Relaxed structures from a DFT study of the aqueous equilibrium [Ti(OH)4(H2O)2] + C2H8O7P2 ⇌ [TiO(C2H6O7P2)(H2O)3] + 2 H2O; ligand, in any protonation state: 1-hydroxyethane-1,1-diphosphonate

They can include metastable forms and fragments. Learned potentials proposed many of the starting structures.

A dissolved species (2 C, 12 H, 11 O, 2 P and 1 Ti atoms, singlet), relaxed in B3LYP-D4 in a continuum of water:
28
pbc="F F F"
Ti -1.35 -0.442 -1.065
O -0.458 1.261 -0.667
P 0.582 1.956 0.228
O 2.026 1.782 -0.447
O 0.353 3.396 0.497
C 0.676 0.917 1.76
C -0.561 1.139 2.627
O 1.823 1.273 2.536
P 0.827 -0.841 1.215
O -0.5 -1.227 0.555
O 2.043 -0.968 0.346
O 0.892 -1.744 2.523
H -0.521 0.489 3.513
H -1.479 0.916 2.067
H -0.595 2.187 2.958
O -2.897 -0.206 -0.588
O 0.684 -1.105 -2.081
O -1.707 -2.415 -1.743
O -1.678 0.238 -3.038
H 1.751 -1.743 2.981
H 2.634 1.176 2.01
H -1.053 0.052 -3.759
H -2.585 -2.662 -2.077
H 2.307 0.84 -0.483
H 1.038 -0.494 -2.745
H -2.571 0.174 -3.414
H -1.046 -2.807 -2.338
H 1.365 -1.14 -1.371

A dissolved species (2 C, 14 H, 12 O, 2 P and 1 Ti atoms, singlet), relaxed in B3LYP-D4 in a continuum of water:
31
pbc="F F F"
Ti 1.691 -0.844 0
O -0.96 1.783 -1.265
P -1.569 1.95 0.111
O -0.307 2.261 1.08
O -2.648 2.963 0.314
C -2.277 0.314 0.681
C -1.993 0.048 2.164
O -3.691 0.367 0.439
P -1.68 -1.095 -0.344
O -0.155 -1.181 -0.091
O -2.413 -2.356 -0.075
O -1.894 -0.655 -1.86
H -0.919 -0.088 2.348
H -2.35 0.893 2.771
H -2.525 -0.86 2.483
O 1.965 -2.048 -1.828
O 3.731 -0.285 -0.437
O 1.332 0.572 -1.554
O 2.273 -2.309 0.884
O 1.683 0.385 1.297
H -0.551 2.617 1.952
H -3.968 1.297 0.535
H -1.569 0.275 -1.987
H 2.669 -2.715 -1.864
H 1.99 -1.571 -2.674
H 3.944 0.663 -0.402
H 4.132 -0.625 -1.255
H 2.038 1.199 -1.776
H 0.481 1.1 -1.455
H 2.51 -3.184 0.537
H 1.03 1.127 1.272

A dissolved species (2 C, 10 H, 10 O, 2 P and 1 Ti atoms, singlet), relaxed in B3LYP-D4 in a continuum of water:
25
pbc="F F F"
Ti -1.582 -0.846 -0.603
O 2.455 -1.973 -0.123
P 1.518 -1.09 -1.048
O 2.157 -0.859 -2.362
O 0.097 -1.721 -1.084
C 1.142 0.449 -0.086
C 2.255 1.479 -0.08
O -0.045 0.898 -0.791
P 0.546 -0.079 1.589
O -0.86 -0.608 1.261
O 0.414 1.212 2.507
O 1.504 -1.027 2.225
H 1.917 2.399 0.421
H 3.126 1.087 0.464
H 2.558 1.719 -1.109
O -2.152 -0.353 -2.242
O -2.842 0.686 0.138
O -2.599 -2.286 -0.288
H 2.231 -1.881 0.843
H -0.318 1.785 -0.496
H -0.316 1.817 2.282
H -1.985 0.477 -2.717
H -2.989 0.727 1.097
H -3.697 0.84 -0.296
H -2.536 -2.854 0.499

A dissolved species (2 C, 12 H, 11 O, 2 P and 1 Ti atoms, singlet), relaxed in B3LYP-D4 in a continuum of water:
28
pbc="F F F"
Ti -1.314 -0.365 -1.138
O -0.365 1.292 -0.677
P 0.671 1.92 0.273
O 2.133 1.663 -0.332
O 0.511 3.369 0.54
C 0.632 0.869 1.799
C -0.635 1.15 2.604
O 1.754 1.161 2.635
P 0.721 -0.891 1.248
O -0.586 -1.202 0.513
O 1.975 -1.075 0.444
O 0.663 -1.806 2.547
H -0.672 0.495 3.487
H -1.533 0.977 1.998
H -0.631 2.196 2.941
O -2.872 -0.056 -0.743
O 0.733 -1.106 -2.062
O -1.73 -2.318 -1.845
O -1.51 0.337 -3.119
H 1.487 -1.845 3.063
H 2.586 1.025 2.152
H -0.863 0.127 -3.813
H -2.599 -2.52 -2.227
H 2.366 0.707 -0.344
H 1.155 -0.494 -2.685
H -2.387 0.328 -3.535
H -1.059 -2.74 -2.407
H 1.37 -1.198 -1.318

A dissolved species (2 C, 12 H, 11 O, 2 P and 1 Ti atoms, singlet), relaxed in B3LYP-D4 in a continuum of water:
28
pbc="F F F"
Ti 0.363 1.722 -0.531
O -1.086 0.342 -0.485
P -1.349 -1.047 0.092
O -1.64 -0.699 1.633
O -2.418 -1.858 -0.547
C 0.233 -2.036 0.026
C 0.793 -2.322 1.422
O -0.03 -3.277 -0.638
P 1.53 -1.167 -0.964
O 1.617 0.284 -0.394
O 0.955 -1.022 -2.444
O 2.802 -1.926 -0.95
H 1.086 -1.394 1.931
H 0.037 -2.836 2.033
H 1.675 -2.972 1.335
O 0.029 1.623 1.628
O 0.424 1.69 -2.372
O -1.332 3.012 -0.581
O 1.419 3.13 -0.121
H -1.9 -1.442 2.204
H -0.933 -3.244 -1.004
H -0.632 0.979 1.952
H -0.101 2.445 2.127
H 0.666 -0.096 -2.656
H -0.293 2.03 -2.931
H -2.198 2.625 -0.368
H -1.278 3.863 -0.115
H 1.559 3.594 0.719

A dissolved species (2 C, 12 H, 11 O, 2 P and 1 Ti atoms, singlet), relaxed in B3LYP-D4 in a continuum of water:
28
pbc="F F F"
Ti -0.939 -1.386 -0.316
O -1.333 0.477 -0.242
P -0.794 1.748 0.473
O -0.664 2.868 -0.658
O -1.631 2.268 1.576
C 0.928 1.365 1.003
C 1.509 2.54 1.794
O 1.673 1.163 -0.22
P 1.018 -0.201 2.012
O 0.192 -1.246 1.084
O 0.274 -0.022 3.298
O 2.454 -0.628 2.029
H 1.479 3.459 1.19
H 2.557 2.325 2.053
H 0.947 2.706 2.723
O -2.029 -1.273 -2.186
O 0.722 -0.935 -1.606
O -0.356 -3.293 -0.976
O -2.371 -2.158 0.445
H -0.21 2.588 -1.473
H 2.592 0.948 0.019
H -1.963 -0.445 -2.689
H -1.917 -1.995 -2.827
H 0.528 -0.75 -2.539
H 1.187 -0.136 -1.24
H 0.279 -3.408 -1.703
H -0.997 -4.021 -1.022
H -3.134 -2.558 -0.003

A dissolved species (2 C, 10 H, 10 O, 2 P and 1 Ti atoms, singlet), relaxed in B3LYP-D4 in a continuum of water:
25
pbc="F F F"
Ti 0.959 0.384 -1.013
O 0.101 -1.403 -0.487
P -0.933 -1.32 0.651
O -2.373 -1.706 0.092
O -0.67 -2.131 1.876
C -0.901 0.508 1
C -2.167 1.074 1.615
O -0.587 1.09 -0.265
P 0.663 0.869 1.951
O 1.676 0.574 0.791
O 0.826 -0.238 3.077
O 0.75 2.224 2.543
H -2.364 0.59 2.584
H -3.025 0.894 0.952
H -2.058 2.155 1.777
O 0.091 -0.218 -2.859
O 2.638 -0.871 -1.394
O 1.668 1.74 -1.944
H -2.588 -1.343 -0.786
H 0.405 -1.105 2.819
H -0.213 -1.137 -2.938
H 0.49 0.033 -3.708
H 3.143 -0.753 -2.215
H 2.54 -1.828 -1.254
H 1.928 1.918 -2.861

A dissolved species (2 C, 14 H, 12 O, 2 P and 1 Ti atoms, singlet), relaxed in B3LYP-D4 in a continuum of water:
31
pbc="F F F"
Ti 1.645 1.272 -0.963
O -1.924 0.488 -0.452
P -2.019 -0.547 0.644
O -1.972 -0.078 2.071
O -3.398 -1.357 0.468
C -0.671 -1.827 0.475
C -1.079 -3.128 1.174
O -0.429 -2.062 -0.92
P 0.887 -1.176 1.249
O 1.192 0.169 0.549
O 0.475 -0.832 2.748
O 1.99 -2.171 1.217
H -0.253 -3.853 1.124
H -1.957 -3.558 0.671
H -1.326 -2.956 2.23
O 1.405 2.878 -2.34
O 2.667 2.644 0.264
O 2.938 0.574 -1.659
O 0.124 0.342 -2.047
O -0.318 2.696 -0.112
H -3.654 -1.513 -0.458
H 0.1 -2.872 -1.017
H -0.444 -0.432 2.752
H 1.521 2.703 -3.288
H 0.582 3.388 -2.241
H 2.174 3.363 0.695
H 3.508 3.022 -0.045
H -0.751 0.489 -1.569
H 0.198 -0.636 -1.948
H -0.182 2.956 0.812
H -1.028 2.013 -0.085

A dissolved species (2 C, 12 H, 11 O, 2 P and 1 Ti atoms, singlet), relaxed in B3LYP-D4 in a continuum of water:
28
pbc="F F F"
Ti -0.065 0.938 -1.968
O 1.211 -0.23 -0.883
P 0.861 -1.43 0.013
O 2.207 -2.177 0.423
O -0.058 -2.418 -0.636
C 0.204 -0.751 1.608
C -0.597 -1.812 2.359
O 1.329 -0.366 2.406
P -0.784 0.771 1.2
O -1.218 0.687 -0.26
O -2.148 0.731 2.016
O 0.08 1.952 1.541
H -0.926 -1.408 3.327
H -1.479 -2.12 1.783
H 0.031 -2.697 2.541
O 0.868 2.514 -0.932
O -1.366 1.969 -2.678
O -0.983 -0.859 -2.538
O 1.088 0.999 -3.351
H 2.772 -1.664 1.032
H -0.792 -1.16 -3.442
H -0.727 -1.607 -1.916
H -2.064 0.871 2.976
H 0.638 3.405 -1.243
H -2.217 2.209 -2.279
H 0.67 2.486 0.049
H 1.501 0.583 2.26
H 1.964 0.582 -3.403

A dissolved species (2 C, 14 H, 12 O, 2 P and 1 Ti atoms, singlet), relaxed in B3LYP-D4 in a continuum of water:
31
pbc="F F F"
Ti -1.844 1.058 -0.39
O -0.492 -0.199 -1.11
P -0.167 -1.694 -0.954
O -1.16 -2.273 0.16
O -0.22 -2.539 -2.171
C 1.505 -1.802 -0.151
C 2.604 -1.756 -1.214
O 1.605 -3.057 0.529
P 1.817 -0.453 1.078
O 0.676 -0.458 2.143
O 2.107 0.861 0.442
O 3.103 -0.926 1.883
H 3.596 -1.793 -0.74
H 2.499 -2.622 -1.881
H 2.533 -0.838 -1.811
O -3.288 0.474 -0.912
O -0.029 2.41 0.092
O -1.559 2.256 -2.15
O -2.804 2.74 0.524
O -1.619 0.185 1.35
H 0.821 -3.193 1.087
H -2.326 2.564 -2.658
H 3.03 -1.795 2.318
H -0.943 3.004 -2.074
H -2.363 0.138 1.969
H -2.349 3.577 0.71
H -0.082 2.98 0.873
H -1.478 -1.56 0.77
H -3.691 2.969 0.201
H -0.28 -0.128 1.871
H 0.798 1.872 0.214

A dissolved species with 12 outer waters (2 C, 36 H, 23 O, 2 P and 1 Ti atoms, singlet), relaxed in B3LYP-D4 in a continuum of water:
64
pbc="F F F"
Ti -1.525 -0.743 -0.147
O -0.896 1.13 -0.059
P 0.183 2.024 0.558
O 1.514 1.974 -0.319
O -0.22 3.46 0.689
C 0.652 1.205 2.151
C -0.511 1.254 3.146
O 1.827 1.805 2.693
P 1.096 -0.544 1.716
O -0.218 -1.204 1.271
O 2.137 -0.507 0.619
O 1.556 -1.265 3.012
H -0.242 0.704 4.059
H -1.423 0.813 2.722
H -0.722 2.299 3.417
O -2.94 -0.696 0.695
O 0.476 -0.933 -1.595
O -1.715 -2.711 -0.716
O -2.256 -0.182 -2.045
H 2.564 -1.174 3.34
H 1.661 2.768 2.862
H -1.623 0.431 -2.52
H -2.645 -3.012 -0.924
H 1.971 1.103 -0.215
H 0.485 -0.107 -2.118
H -2.472 -0.921 -2.686
H -1.153 -3.024 -1.48
H 1.246 -0.883 -0.989
O 5.337 -2.669 2.115
H 6.281 -2.742 2.321
H 5.276 -1.967 1.422
O 1.182 4.465 2.854
H 1.914 5.039 2.582
H 0.645 4.329 2.04
O -4.886 0.871 -2.114
H -3.942 0.602 -2.111
H -5.161 0.798 -3.04
O -0.37 1.363 -3.097
H -0.334 1.444 -4.061
H -0.473 2.285 -2.749
O -2.861 -2.207 -3.672
H -3.457 -2.707 -3.064
H -3.384 -2.005 -4.462
O -0.777 3.906 -2.089
H -0.615 3.908 -1.12
H -0.147 4.551 -2.446
O -5.425 -1.243 -0.359
H -4.609 -1.049 0.159
H -5.42 -0.524 -1.032
O -0.308 -3.205 -2.942
H 0.162 -2.384 -2.678
H -1.082 -2.891 -3.454
O 4.818 -0.545 0.454
H 3.828 -0.569 0.451
H 5.087 -0.436 -0.47
O -4.178 -3.305 -1.54
H -4.614 -4.157 -1.391
H -4.756 -2.605 -1.125
O 3.902 -1.08 3.827
H 4.444 -1.728 3.309
H 4.209 -0.196 3.497
O 4.547 1.28 2.589
H 4.766 0.805 1.76
H 3.594 1.504 2.502

A dissolved species with 12 outer waters (2 C, 36 H, 23 O, 2 P and 1 Ti atoms, singlet), relaxed in B3LYP-D4 in a continuum of water:
64
pbc="F F F"
Ti -0.853 -0.361 -0.276
O -0.183 1.493 -0.26
P 0.588 2.54 0.552
O 2.079 2.626 -0.02
O -0.011 3.903 0.554
C 0.808 1.817 2.249
C -0.495 1.902 3.039
O 1.806 2.542 2.97
P 1.342 0.069 1.994
O 0.132 -0.669 1.387
O 2.54 0.101 1.067
O 1.643 -0.549 3.388
H -0.377 1.409 4.015
H -1.316 1.416 2.497
H -0.757 2.957 3.204
O -2.433 -0.134 0.193
O 1.277 -0.865 -1.207
O -1.093 -2.43 -0.386
O -1.273 -0.124 -2.301
H 1.453 -1.603 3.452
H 2.654 2.52 2.497
H -0.513 0.168 -2.881
H -1.993 -2.714 -0.696
H 2.543 1.763 0.102
H 1.405 -0.369 -2.05
H -2.02 0.511 -2.419
H -0.368 -3.02 -0.729
H 1.927 -0.514 -0.557
O 2.684 -3.887 1.373
H 2.163 -3.832 0.543
H 3.374 -3.186 1.282
O -3.714 -2.534 -0.833
H -3.628 -1.614 -0.512
H -4.014 -2.449 -1.751
O 1.503 3.143 -3.408
H 0.669 3.68 -3.47
H 2.068 3.468 -4.124
O -0.783 4.607 -3.521
H -1.355 4.326 -4.252
H -1.315 4.438 -2.697
O 4.479 -1.799 1.226
H 3.815 -1.07 1.15
H 4.997 -1.756 0.409
O -3.32 1.614 -1.801
H -3.336 1.081 -0.977
H -4.225 1.6 -2.147
O -3.196 -1.111 2.727
H -2.598 -1.886 2.742
H -2.991 -0.696 1.864
O -1.329 -3.245 2.386
H -1.219 -3.021 1.438
H -1.712 -4.136 2.396
O -2.163 4.135 -1.232
H -2.562 3.247 -1.362
H -1.451 4.016 -0.564
O 1.2 -2.999 3.448
H 0.269 -3.115 3.136
H 1.754 -3.362 2.701
O 1.209 -3.558 -1.028
H 1.44 -2.625 -1.258
H 1.409 -4.091 -1.812
O 0.982 0.529 -3.521
H 1.195 0.195 -4.405
H 1.19 1.507 -3.526
